Relaxed structures from a DFT study of interstitial H in amorphous In-Ga oxide (In:Ga = 1:2)

They can include metastable forms and reference structures, such as a clean host or a free molecule. Learned potentials proposed many of the starting structures, and made any amorphous part.

A periodic cell (Ga48HIn24O108, charge +1), relaxed in HSE06:
181
Lattice="13.0972 0 0 0 13.0972 0 0 0 13.0972" pbc="T T T"
O 10.666 9.439 0.059
O 0.776 6.042 0.181
H 6.271 7.659 0.226
O 3.161 8.942 0.323
Ga 10.24 11.215 0.318
Ga 13.043 1.9 0.545
O 8.359 10.804 0.453
O 0.731 10.497 0.618
O 11.183 12.773 0.639
In 4.535 0.181 0.798
Ga 2.738 3.41 0.833
O 3.54 5.49 0.865
O 6.632 6.123 0.879
Ga 8.424 6.131 1.021
O 5.76 11.539 0.969
O 12.672 8.147 1.241
O 6.286 1.447 1.277
O 3.208 1.672 1.422
Ga 11.069 4.227 1.383
O 0.674 0.538 1.501
O 11.524 2.468 1.516
O 9.087 7.828 1.663
O 9.29 4.663 1.762
In 10.041 1.03 1.888
Ga 0.081 6.528 1.943
In 12.872 11.81 2.016
In 1.81 9.156 2.073
Ga 7.076 10.852 2.054
O 10.98 10.851 2.331
O 3.285 12.279 2.338
In 10.992 8.74 2.357
O 6.773 9.061 2.421
O 12.465 4.893 2.471
Ga 2.159 0.63 2.583
O 2.442 4.011 2.628
Ga 3.073 5.775 2.623
O 1.747 7.069 2.577
Ga 6.746 2.073 2.899
O 3.607 9.456 3.137
O 8.527 1.629 3.223
O 8.245 11.848 3.247
O 6.712 3.852 3.304
Ga 8.198 8.245 3.344
O 0.67 10.279 3.378
Ga 8.411 4.607 3.473
O 11.804 7.214 3.503
O 10.857 0.171 3.641
O 4.531 6.313 3.595
Ga 3.937 11.185 3.643
O 8.272 6.381 3.753
In 5.178 8.308 3.779
O 5.751 11.18 3.777
Ga 10.062 11.502 3.87
O 0.436 12.807 3.909
O 9.608 9.362 3.999
O 5.895 0.959 4.131
O 2.641 1.296 4.224
O 0.315 2.641 4.228
Ga 12.979 4.424 4.202
Ga 2.248 3.159 4.333
Ga 6.876 12.425 4.415
O 9.604 3.868 4.567
Ga 12.403 1.074 4.652
In 5.398 4.789 4.821
Ga 1.077 11.341 4.831
Ga 9.235 2.063 4.881
O 4.059 3.241 4.91
O 1.581 4.877 4.921
O 7.012 8.118 4.865
Ga 4.285 1.409 5.029
Ga 11.276 6.829 5.194
O 2.924 11.539 5.186
O 10.979 2.054 5.483
O 11.895 5.101 5.52
Ga 7.944 6.62 5.715
O 10.641 11.358 5.678
O 4.86 9.066 5.806
O 7.147 4.982 5.899
O 9.658 7.198 6
O 2.054 7.954 6.084
O 7.288 12.592 6.143
O 11.954 8.221 6.243
In 10.007 9.354 6.207
O 8.045 2.062 6.257
Ga 10.818 3.758 6.264
O 12.867 0.425 6.42
O 4.481 5.835 6.393
O 0.61 10.594 6.436
O 4.571 0.323 6.505
In 2.453 5.895 6.53
Ga 6.567 9.064 6.511
O 8.069 10.125 6.525
Ga 0.51 8.779 6.599
Ga 6.496 1.045 6.88
O 2.302 2.356 7.021
O 5.774 2.748 6.998
Ga 3.507 8.792 6.96
Ga 3.386 12.039 6.958
Ga 11.382 12.494 6.975
Ga 7.564 3.661 7.296
O 9.406 4.419 7.263
O 7.177 7.488 7.334
Ga 1.097 1.14 7.588
Ga 7.465 11.474 7.7
O 10.371 0.694 7.802
O 11.835 3.296 7.876
O 3.452 10.402 7.911
In 4 2.854 8.046
O 1.968 12.646 7.965
O 1.42 5.17 8.185
In 5.524 6.214 8.236
O 3.589 7.524 8.302
O 10.06 9.165 8.318
O 6.226 10.141 8.254
O 11.668 5.946 8.409
O 6.663 0.06 8.472
O 0.64 8.784 8.514
O 11.901 11.585 8.499
In 0.768 11.013 8.642
Ga 12.858 4.589 8.71
O 7.16 4.961 8.719
Ga 9.878 5.36 8.714
Ga 11.48 1.744 8.87
O 4.165 4.746 8.922
O 7.887 2.575 8.956
In 8.185 8.306 9.117
O 8.704 11.706 9.105
In 8.725 0.747 9.192
O 0.178 1.439 9.206
In 11.597 7.872 9.181
Ga 4.875 10.466 9.501
O 4.788 1.949 9.71
Ga 2.548 4.913 9.719
O 9.626 6.918 9.682
O 4.284 12.245 9.713
O 6.42 7.453 9.766
In 2.22 8.12 9.784
In 10.461 10.736 9.793
Ga 5.666 0.382 10.11
O 2.379 3.179 10.237
Ga 7.737 3.948 10.16
O 10.365 1.444 10.311
O 9.569 4.459 10.35
O 12.995 4.042 10.501
O 11.885 9.443 10.497
O 4.031 9.128 10.577
O 1.577 11.136 10.558
O 1.889 6.255 10.723
O 8.678 9.513 10.831
Ga 0.803 2.242 10.874
Ga 2.835 12.447 10.864
O 7.409 0.354 10.972
Ga 5.37 7.887 11.097
O 5.98 10.706 11.11
Ga 3.749 2.201 11.236
O 11.905 6.727 11.207
O 2.271 0.993 11.337
In 7.884 11.426 11.337
Ga 10.219 5.831 11.445
O 10.039 11.954 11.58
O 4.465 6.451 11.674
O 1.325 8.611 11.653
O 6.941 3.694 11.802
Ga 12.952 5.216 11.942
Ga 10.693 0.708 11.984
O 5.056 0.854 11.97
O 12.476 1.413 11.964
In 12.405 8.559 12.301
Ga 1.894 10.281 12.313
O 8.947 6.663 12.425
In 7.187 1.743 12.549
O 3.299 11.571 12.477
O 4.058 3.415 12.577
In 2.612 6.915 12.675
O 6.31 8.447 12.694
O 11.275 4.844 12.783
In 5.397 4.974 12.834
In 8.673 8.723 12.771
In 4.85 10.169 12.835
O 1.104 3.187 13.006
O 9.215 1.346 13.069

A periodic cell (Ga48HIn24O108, charge +1), relaxed in r2SCAN:
181
Lattice="13.0972 0 0 0 13.0972 0 0 0 13.0972" pbc="T T T"
O 10.566 9.377 0.031
O 0.954 5.947 0.212
O 3.115 9.058 0.342
Ga 10.197 11.171 0.321
Ga 12.97 1.808 0.52
O 0.595 10.459 0.542
O 8.315 10.83 0.453
O 11.152 12.738 0.635
In 4.484 0.134 0.833
Ga 2.637 3.192 0.809
O 6.608 5.794 1.028
Ga 8.376 6.071 0.983
O 5.737 11.553 0.981
O 3.867 6.08 1.12
O 12.655 8.086 1.196
O 6.241 1.465 1.313
Ga 11.083 4.208 1.348
H 4.731 6.495 1.314
O 0.646 0.466 1.458
O 3.132 1.566 1.486
O 11.504 2.439 1.513
O 9.006 7.775 1.64
O 9.315 4.642 1.752
In 10.017 0.993 1.896
Ga 0.084 6.485 1.898
Ga 7.052 10.836 2.042
In 12.772 11.791 2.008
In 1.779 9.169 2.083
In 10.927 8.656 2.288
O 10.908 10.776 2.285
O 3.211 12.172 2.349
O 12.52 4.832 2.414
O 6.75 9.046 2.43
O 2.519 4.052 2.463
Ga 2.06 0.491 2.663
O 1.671 7.087 2.654
Ga 2.996 5.822 2.81
Ga 6.737 2.057 2.936
O 3.543 9.414 3.219
O 8.232 11.829 3.248
O 8.527 1.585 3.257
Ga 8.172 8.219 3.344
O 6.751 3.82 3.393
O 11.718 7.115 3.439
O 0.601 10.28 3.372
Ga 8.438 4.608 3.455
O 10.962 0.076 3.571
Ga 3.919 11.15 3.686
O 4.486 6.321 3.763
O 8.285 6.371 3.793
In 5.177 8.327 3.815
O 5.736 11.143 3.803
Ga 10.038 11.438 3.853
O 0.523 12.818 3.882
O 9.595 9.324 4.002
O 5.876 0.93 4.151
O 2.648 1.273 4.228
O 0.358 2.637 4.168
Ga 2.288 3.134 4.179
Ga 12.996 4.417 4.156
Ga 6.865 12.404 4.429
Ga 12.423 1.06 4.613
O 9.627 3.886 4.58
O 1.669 4.919 4.729
O 4.062 3.23 4.806
Ga 1.073 11.319 4.839
Ga 9.218 2.089 4.9
In 5.432 4.747 4.883
O 7.015 8.114 4.892
Ga 4.274 1.406 5.066
Ga 11.256 6.791 5.163
O 2.911 11.527 5.225
O 10.996 2.036 5.421
O 11.968 5.085 5.518
Ga 7.957 6.617 5.739
O 10.632 11.352 5.657
O 4.855 9.07 5.832
O 7.172 4.984 5.959
O 9.678 7.154 6.056
O 2.072 7.909 6.07
O 11.968 8.203 6.156
In 10.024 9.334 6.206
O 7.287 12.594 6.155
O 8.033 2.059 6.271
Ga 10.873 3.736 6.254
O 12.874 0.422 6.379
O 0.581 10.56 6.427
O 4.557 0.311 6.536
O 4.476 5.697 6.499
In 2.452 5.836 6.479
Ga 6.564 9.065 6.539
Ga 0.517 8.739 6.566
O 8.081 10.112 6.553
Ga 6.466 1.036 6.912
Ga 11.362 12.518 6.939
O 2.327 2.359 7.038
O 5.745 2.752 6.981
Ga 3.501 8.765 6.969
Ga 3.356 12.049 7.013
Ga 7.6 3.659 7.306
O 9.468 4.374 7.275
O 7.176 7.486 7.356
Ga 1.084 1.161 7.582
Ga 7.447 11.472 7.708
O 10.364 0.734 7.763
O 11.915 3.261 7.836
O 3.375 10.368 7.928
O 1.891 12.635 7.952
In 4.012 2.837 8.133
O 1.474 5.147 8.181
O 6.18 10.147 8.239
In 5.555 6.19 8.293
O 3.626 7.52 8.332
O 10.104 9.133 8.314
O 11.712 5.93 8.399
O 6.633 0.031 8.495
O 0.631 8.733 8.488
O 11.868 11.613 8.466
In 0.717 10.982 8.64
Ga 12.9 4.568 8.703
O 7.262 4.991 8.729
Ga 9.915 5.354 8.716
Ga 11.483 1.736 8.874
O 7.886 2.581 8.929
O 4.268 4.714 9.093
In 8.213 8.275 9.122
O 8.711 11.709 9.082
In 8.704 0.747 9.168
O 0.183 1.437 9.223
In 11.665 7.867 9.195
Ga 4.803 10.534 9.439
O 4.115 12.31 9.563
Ga 2.592 4.929 9.745
O 9.685 6.912 9.71
O 4.835 1.889 9.765
O 6.467 7.391 9.819
In 2.252 8.145 9.779
In 10.451 10.73 9.77
Ga 5.643 0.226 10.201
O 2.4 3.175 10.222
Ga 7.811 3.937 10.153
O 10.341 1.453 10.295
O 9.635 4.445 10.367
O 13.012 4.06 10.51
O 11.956 9.519 10.459
O 4.107 9.191 10.612
O 1.521 11.139 10.566
O 1.868 6.258 10.733
O 8.66 9.527 10.805
Ga 2.75 12.484 10.811
Ga 0.795 2.263 10.901
O 7.449 0.408 10.976
O 5.894 11.225 10.951
O 11.951 6.794 11.22
Ga 5.45 7.899 11.162
Ga 3.765 2.212 11.251
In 7.901 11.45 11.323
O 2.255 1.023 11.384
Ga 10.242 5.874 11.452
O 1.352 8.625 11.632
O 10.039 11.939 11.573
O 4.465 6.458 11.669
O 6.949 3.657 11.757
O 12.432 1.36 11.928
Ga 13.027 5.31 11.907
Ga 10.653 0.684 11.962
O 5.039 0.89 12.034
In 12.403 8.699 12.305
Ga 1.893 10.316 12.332
O 8.855 6.614 12.38
O 3.28 11.637 12.445
O 6.32 8.736 12.542
In 7.168 1.713 12.581
O 3.937 3.532 12.616
In 5.49 4.924 12.681
In 2.643 7.043 12.663
In 4.884 10.258 12.702
O 11.342 4.927 12.794
In 8.477 8.697 12.769
O 1.044 3.087 12.961
O 9.207 1.347 13.078

A periodic cell (Ga48HIn24O108, charge +1), relaxed in HSE06:
181
Lattice="13.0972 0 0 0 13.0972 0 0 0 13.0972" pbc="T T T"
O 10.559 9.396 0.028
O 0.954 5.945 0.191
O 3.119 9.033 0.323
Ga 10.188 11.177 0.314
Ga 12.973 1.793 0.526
O 0.612 10.422 0.548
O 8.311 10.837 0.452
O 11.146 12.729 0.644
Ga 2.646 3.183 0.816
In 4.505 0.142 0.85
O 6.612 5.774 1.004
Ga 8.372 6.087 0.988
O 5.729 11.546 0.978
O 3.863 6.084 1.102
O 12.577 8.036 1.158
O 6.255 1.468 1.312
H 4.735 6.477 1.284
Ga 11.08 4.212 1.35
O 0.638 0.451 1.473
O 3.131 1.554 1.481
O 11.504 2.444 1.506
O 8.995 7.79 1.643
O 9.319 4.665 1.759
In 10.033 0.995 1.901
Ga 0.086 6.489 1.882
In 12.796 11.762 1.993
In 1.834 9.174 2.075
Ga 7.04 10.844 2.057
In 10.916 8.656 2.29
O 10.938 10.773 2.306
O 12.505 4.854 2.423
O 3.226 12.183 2.353
O 2.53 4.061 2.463
O 6.749 9.057 2.456
O 1.676 7.098 2.621
Ga 2.062 0.486 2.667
Ga 3.005 5.835 2.782
Ga 6.748 2.065 2.934
O 8.54 1.602 3.247
O 3.582 9.418 3.207
O 0.657 10.29 3.344
O 8.238 11.833 3.255
O 6.748 3.825 3.392
Ga 8.173 8.228 3.355
Ga 8.431 4.616 3.454
O 11.737 7.154 3.458
O 10.946 0.093 3.591
O 4.49 6.326 3.741
Ga 3.935 11.154 3.679
O 8.259 6.376 3.787
In 5.188 8.317 3.827
O 5.746 11.18 3.786
Ga 10.049 11.442 3.857
O 0.521 12.817 3.894
O 9.594 9.33 4.002
O 5.888 0.948 4.154
O 2.664 1.295 4.213
O 0.358 2.642 4.166
Ga 2.292 3.147 4.174
Ga 12.992 4.419 4.159
Ga 6.877 12.422 4.432
Ga 12.421 1.064 4.622
O 9.608 3.896 4.586
O 1.659 4.915 4.742
O 4.059 3.246 4.825
Ga 1.087 11.314 4.827
Ga 9.22 2.099 4.895
In 5.423 4.764 4.875
O 7.017 8.114 4.902
Ga 4.284 1.422 5.07
Ga 11.266 6.809 5.168
O 2.92 11.525 5.21
O 10.994 2.06 5.423
O 11.952 5.09 5.508
Ga 7.954 6.618 5.74
O 10.63 11.346 5.664
O 4.864 9.064 5.833
O 7.153 4.991 5.956
O 9.673 7.172 6.027
O 2.067 7.898 6.101
O 11.965 8.203 6.191
In 10.012 9.336 6.21
O 7.281 12.59 6.162
O 8.029 2.062 6.26
Ga 10.856 3.753 6.255
O 12.86 0.436 6.393
O 0.594 10.554 6.411
O 4.556 0.306 6.523
O 4.471 5.745 6.475
In 2.451 5.828 6.48
Ga 6.57 9.062 6.549
Ga 0.517 8.741 6.582
O 8.08 10.113 6.562
Ga 6.475 1.03 6.92
Ga 11.362 12.509 6.946
O 5.744 2.732 6.992
Ga 3.51 8.76 6.969
Ga 3.357 12.045 6.994
O 2.341 2.34 7.077
Ga 7.589 3.658 7.298
O 9.453 4.403 7.272
O 7.183 7.485 7.363
Ga 1.087 1.15 7.593
Ga 7.448 11.471 7.715
O 10.367 0.717 7.779
O 11.875 3.282 7.86
O 3.396 10.374 7.911
O 1.889 12.62 7.934
In 4.026 2.813 8.148
O 1.464 5.135 8.169
O 6.182 10.153 8.24
In 5.543 6.189 8.285
O 3.639 7.539 8.344
O 10.089 9.129 8.318
O 11.714 5.937 8.419
O 6.639 0.03 8.504
O 0.637 8.755 8.499
O 11.871 11.591 8.464
In 0.72 10.986 8.632
Ga 12.896 4.569 8.71
O 7.21 4.959 8.726
Ga 9.928 5.344 8.725
Ga 11.477 1.738 8.874
O 7.911 2.575 8.916
O 4.237 4.71 9.038
In 8.208 8.263 9.132
O 8.713 11.713 9.088
In 8.707 0.742 9.182
O 0.178 1.456 9.221
In 11.642 7.869 9.194
Ga 4.804 10.535 9.435
O 4.113 12.302 9.581
Ga 2.581 4.918 9.731
O 9.676 6.904 9.703
O 4.832 1.88 9.783
O 6.456 7.392 9.806
In 2.256 8.152 9.772
In 10.445 10.726 9.766
Ga 7.799 3.922 10.139
Ga 5.641 0.215 10.214
O 10.342 1.447 10.298
O 2.403 3.182 10.257
O 9.613 4.456 10.369
O 13.028 4.071 10.516
O 11.918 9.495 10.464
O 4.115 9.192 10.609
O 1.513 11.135 10.557
O 1.907 6.275 10.709
O 8.648 9.528 10.803
Ga 2.748 12.468 10.824
Ga 0.799 2.261 10.91
O 5.903 11.23 10.949
O 7.448 0.404 10.986
O 11.933 6.785 11.22
Ga 5.453 7.897 11.16
Ga 3.764 2.198 11.266
In 7.903 11.447 11.316
O 2.255 1.013 11.373
Ga 10.226 5.877 11.455
O 1.34 8.615 11.62
O 10.036 11.941 11.569
O 6.947 3.633 11.746
O 4.488 6.45 11.679
O 12.43 1.358 11.936
Ga 12.998 5.309 11.914
Ga 10.65 0.684 11.965
O 5.036 0.875 12.046
In 12.387 8.686 12.297
Ga 1.891 10.29 12.319
O 8.863 6.637 12.393
O 3.27 11.605 12.439
O 6.323 8.748 12.529
In 7.179 1.705 12.586
O 3.955 3.515 12.633
In 2.647 7.03 12.639
In 5.5 4.906 12.665
In 4.889 10.262 12.691
O 11.326 4.917 12.79
In 8.479 8.714 12.771
O 1.053 3.063 12.98
O 9.211 1.338 13.088

A periodic cell (Ga48HIn24O108, charge +1), relaxed in r2SCAN:
181
Lattice="13.0972 0 0 0 13.0972 0 0 0 13.0972" pbc="T T T"
O 10.631 9.434 0.117
O 0.783 6.081 0.202
O 3.137 9.009 0.346
Ga 10.26 11.245 0.338
O 8.368 10.855 0.418
Ga 13.061 1.919 0.604
O 0.664 10.572 0.558
In 4.524 0.103 0.719
O 11.188 12.83 0.684
Ga 2.806 3.468 0.799
O 3.536 5.461 0.866
O 6.698 5.79 1.043
O 5.684 11.471 1.026
Ga 8.463 6.09 1.137
O 6.305 1.295 1.24
O 12.769 8.249 1.285
O 3.327 1.711 1.376
Ga 11.147 4.22 1.4
O 0.707 0.593 1.618
O 11.552 2.449 1.59
In 9.928 1.106 1.844
O 9.395 4.612 1.791
O 9.095 7.842 1.771
Ga 0.09 6.56 1.948
Ga 7.128 10.827 1.894
In 12.838 11.872 2.018
In 1.731 9.172 2.066
In 10.997 8.83 2.339
O 3.254 12.256 2.336
O 10.896 10.963 2.364
Ga 2.289 0.712 2.507
O 12.557 4.885 2.478
O 6.762 9.105 2.46
O 2.522 3.99 2.639
Ga 3.1 5.785 2.646
O 1.762 7.065 2.592
Ga 6.592 1.999 2.867
H 6.975 6.045 2.935
O 8.459 2.123 3.024
O 8.02 11.802 3.22
O 6.508 3.768 3.317
O 7.87 6.108 3.34
O 3.436 9.429 3.254
Ga 8.37 4.206 3.374
O 11.806 7.227 3.413
Ga 8.188 8.315 3.38
O 0.621 10.377 3.363
O 4.569 6.345 3.604
Ga 3.742 11.174 3.728
O 10.138 0.298 3.786
In 5.144 8.41 3.782
Ga 9.869 11.519 3.909
O 9.576 9.469 4.001
O 5.797 0.839 4.092
O 13.062 12.775 4.052
O 2.58 1.251 4.226
Ga 13.07 4.503 4.218
O 5.485 10.962 4.158
O 0.435 2.73 4.301
Ga 2.309 3.182 4.339
Ga 6.671 12.26 4.436
O 9.624 3.822 4.605
Ga 9.373 1.842 4.772
In 5.365 4.75 4.833
O 7.056 7.97 4.838
Ga 12.64 1.242 4.915
O 1.678 4.959 4.895
Ga 0.877 11.389 4.897
O 4.047 3.163 5.009
Ga 4.224 1.318 5.071
Ga 11.307 6.807 5.103
O 2.719 11.617 5.252
O 11.11 2.089 5.469
O 11.945 5.126 5.524
O 9.596 7.204 5.614
O 10.635 11.373 5.684
O 7.179 4.918 5.834
Ga 7.928 6.545 5.833
O 4.888 8.841 5.872
O 8.137 2.006 6.149
O 2.031 7.949 6.078
O 7.32 12.544 6.09
Ga 10.777 3.793 6.199
O 11.926 8.184 6.185
In 10.041 9.35 6.191
O 4.568 0.254 6.53
O 4.507 5.737 6.458
Ga 6.589 9.007 6.52
O 8.078 10.078 6.483
O 0.473 10.565 6.488
O 12.959 0.449 6.587
In 2.476 5.902 6.585
Ga 0.477 8.741 6.616
Ga 6.587 1.015 6.831
O 5.862 2.709 6.961
Ga 3.481 8.749 6.973
Ga 3.336 12.034 7.024
Ga 11.391 12.495 6.973
O 2.367 2.29 7.072
Ga 7.639 3.626 7.229
O 9.417 4.557 7.218
O 7.245 7.449 7.362
O 10.386 0.727 7.75
Ga 7.476 11.447 7.665
Ga 1.178 1.135 7.769
O 11.795 3.325 7.87
O 3.44 10.349 7.898
In 4.096 2.84 8.043
O 1.941 12.587 8.1
O 1.444 5.123 8.212
O 6.248 10.093 8.23
In 5.527 6.181 8.301
O 3.555 7.462 8.314
O 10.1 9.103 8.301
O 6.699 0.023 8.437
O 11.703 5.952 8.424
O 0.624 8.712 8.53
O 11.869 11.623 8.529
Ga 12.87 4.566 8.719
O 7.175 4.925 8.674
In 0.696 10.946 8.7
Ga 11.495 1.756 8.848
Ga 9.932 5.336 8.76
O 8.021 2.59 8.858
O 4.207 4.706 9.014
O 8.736 11.672 9.06
In 8.756 0.725 9.161
In 8.22 8.293 9.151
O 0.18 1.491 9.293
In 11.649 7.856 9.256
Ga 4.873 10.491 9.441
O 4.199 12.265 9.548
O 4.86 1.881 9.69
O 9.654 6.899 9.746
Ga 2.563 4.885 9.761
O 6.455 7.412 9.781
In 2.265 8.115 9.832
In 10.463 10.716 9.799
Ga 5.689 0.24 10.121
Ga 7.766 3.915 10.11
O 2.396 3.146 10.245
O 10.4 1.428 10.292
O 9.599 4.438 10.38
O 13.008 4.066 10.525
O 11.959 9.509 10.504
O 4.134 9.16 10.592
O 1.578 11.097 10.577
O 1.882 6.227 10.767
O 8.732 9.526 10.833
Ga 2.81 12.449 10.775
O 7.486 0.399 10.926
Ga 0.826 2.275 10.959
O 5.951 11.126 10.965
Ga 3.801 2.174 11.197
Ga 5.495 7.884 11.184
O 11.905 6.788 11.251
In 7.936 11.454 11.308
O 2.295 0.978 11.359
Ga 10.216 5.833 11.499
O 10.09 11.962 11.601
O 6.945 3.682 11.729
O 4.484 6.488 11.687
O 1.352 8.614 11.666
O 5.096 0.824 11.932
Ga 12.989 5.289 11.924
Ga 10.721 0.733 11.975
O 12.499 1.424 12.023
In 12.425 8.649 12.341
Ga 1.925 10.305 12.341
O 3.335 11.617 12.431
In 7.166 1.749 12.511
O 4.097 3.424 12.516
O 8.958 6.651 12.522
O 6.399 8.716 12.55
In 2.641 6.952 12.717
In 4.894 10.187 12.702
O 11.329 4.854 12.796
In 5.444 4.982 12.805
In 8.552 8.698 12.8
O 9.223 1.385 13.006
O 1.147 3.172 13.018

A periodic cell (Ga48HIn24O108, charge +1), relaxed in HSE06:
181
Lattice="13.0972 0 0 0 13.0972 0 0 0 13.0972" pbc="T T T"
O 10.626 9.436 0.117
O 0.784 6.081 0.185
O 3.129 8.992 0.324
Ga 10.253 11.241 0.331
O 8.365 10.848 0.417
Ga 13.062 1.897 0.61
O 0.675 10.562 0.565
In 4.548 0.112 0.733
O 11.178 12.817 0.691
Ga 2.808 3.46 0.8
O 3.527 5.467 0.848
O 6.711 5.755 1.032
O 5.688 11.469 1.008
Ga 8.464 6.1 1.15
O 6.312 1.314 1.24
O 12.748 8.238 1.269
O 3.322 1.7 1.366
Ga 11.152 4.22 1.403
O 0.7 0.578 1.638
O 11.552 2.45 1.582
In 9.938 1.108 1.846
O 9.411 4.631 1.805
O 9.082 7.857 1.775
Ga 0.094 6.565 1.936
Ga 7.121 10.825 1.896
In 12.84 11.856 2.02
In 1.746 9.171 2.051
In 10.986 8.824 2.33
O 3.281 12.269 2.333
O 10.91 10.95 2.376
Ga 2.296 0.706 2.502
O 12.552 4.9 2.483
O 6.754 9.11 2.477
O 2.539 4.003 2.635
Ga 3.11 5.798 2.621
O 1.763 7.071 2.575
Ga 6.607 2.009 2.868
H 6.974 6.037 2.91
O 8.472 2.133 3.015
O 3.455 9.427 3.229
O 8.015 11.789 3.224
O 6.516 3.771 3.333
O 7.862 6.109 3.321
O 0.657 10.392 3.342
Ga 8.372 4.214 3.373
O 11.805 7.244 3.412
Ga 8.185 8.328 3.387
O 4.571 6.349 3.591
Ga 3.746 11.169 3.715
O 10.116 0.296 3.78
In 5.145 8.405 3.786
Ga 9.872 11.515 3.909
O 9.576 9.47 4.006
O 5.813 0.853 4.093
O 5.484 10.98 4.145
O 13.052 12.771 4.071
O 2.605 1.271 4.208
Ga 13.07 4.5 4.222
O 0.443 2.731 4.303
Ga 2.319 3.192 4.324
Ga 6.671 12.266 4.438
O 9.601 3.82 4.621
Ga 9.37 1.846 4.77
In 5.363 4.767 4.831
O 7.06 7.963 4.842
Ga 12.646 1.247 4.926
O 1.671 4.952 4.905
Ga 0.881 11.383 4.888
O 4.05 3.18 5.012
Ga 4.241 1.337 5.07
Ga 11.307 6.82 5.097
O 2.72 11.616 5.23
O 11.11 2.1 5.459
O 11.926 5.128 5.505
O 9.596 7.207 5.614
O 10.629 11.371 5.691
O 7.166 4.93 5.843
Ga 7.931 6.549 5.847
O 4.896 8.848 5.865
O 8.136 1.999 6.149
O 2.027 7.933 6.112
O 7.305 12.533 6.098
Ga 10.764 3.799 6.198
O 11.925 8.19 6.186
In 10.037 9.351 6.195
O 4.503 5.774 6.444
O 4.564 0.25 6.513
Ga 6.593 9.006 6.525
O 8.082 10.073 6.498
O 0.488 10.558 6.477
O 12.945 0.468 6.606
In 2.477 5.888 6.584
Ga 0.475 8.74 6.63
Ga 6.597 1.006 6.84
O 5.861 2.689 6.968
Ga 3.494 8.742 6.971
Ga 3.333 12.029 6.995
Ga 11.39 12.491 6.98
O 2.386 2.281 7.113
Ga 7.632 3.621 7.226
O 9.409 4.564 7.225
O 7.249 7.454 7.367
Ga 7.477 11.445 7.674
O 10.392 0.717 7.767
Ga 1.183 1.13 7.78
O 11.771 3.341 7.891
O 3.456 10.354 7.875
In 4.114 2.818 8.061
O 1.938 12.575 8.072
O 1.438 5.119 8.203
O 6.244 10.101 8.227
In 5.518 6.175 8.296
O 3.57 7.48 8.325
O 10.091 9.095 8.303
O 6.705 0.023 8.447
O 11.706 5.958 8.447
O 0.625 8.733 8.539
O 11.872 11.6 8.524
Ga 12.87 4.568 8.726
O 7.141 4.902 8.673
In 0.702 10.954 8.69
Ga 9.945 5.323 8.766
Ga 11.496 1.758 8.852
O 8.033 2.586 8.854
O 4.184 4.702 8.968
O 8.74 11.679 9.065
In 8.758 0.726 9.174
In 8.219 8.279 9.159
O 0.183 1.513 9.294
In 11.627 7.855 9.266
Ga 4.87 10.498 9.432
O 4.192 12.263 9.563
O 4.859 1.874 9.711
Ga 2.558 4.884 9.748
O 9.647 6.89 9.742
O 6.448 7.412 9.769
In 2.266 8.128 9.823
In 10.458 10.713 9.793
Ga 5.686 0.228 10.136
Ga 7.756 3.905 10.103
O 10.403 1.419 10.295
O 2.401 3.165 10.289
O 9.581 4.447 10.385
O 13.024 4.081 10.533
O 11.919 9.488 10.514
O 4.14 9.166 10.586
O 1.567 11.104 10.569
O 1.922 6.252 10.743
O 8.718 9.525 10.828
Ga 2.809 12.441 10.79
O 7.485 0.395 10.935
Ga 0.834 2.277 10.972
O 5.956 11.138 10.956
Ga 3.804 2.17 11.216
Ga 5.495 7.886 11.175
O 2.298 0.977 11.348
O 11.885 6.786 11.26
In 7.936 11.45 11.299
Ga 10.197 5.838 11.504
O 1.336 8.619 11.648
O 10.085 11.956 11.599
O 6.944 3.661 11.722
O 4.507 6.487 11.701
O 5.095 0.815 11.944
Ga 12.958 5.293 11.931
Ga 10.718 0.727 11.978
O 12.498 1.417 12.029
In 12.417 8.643 12.337
Ga 1.916 10.294 12.332
O 3.326 11.595 12.428
In 7.177 1.745 12.513
O 4.115 3.413 12.538
O 8.962 6.668 12.538
O 6.396 8.732 12.534
In 2.644 6.946 12.694
In 4.892 10.194 12.689
O 11.313 4.853 12.799
In 5.446 4.977 12.806
In 8.548 8.707 12.795
O 9.225 1.373 13.016
O 1.15 3.147 13.036
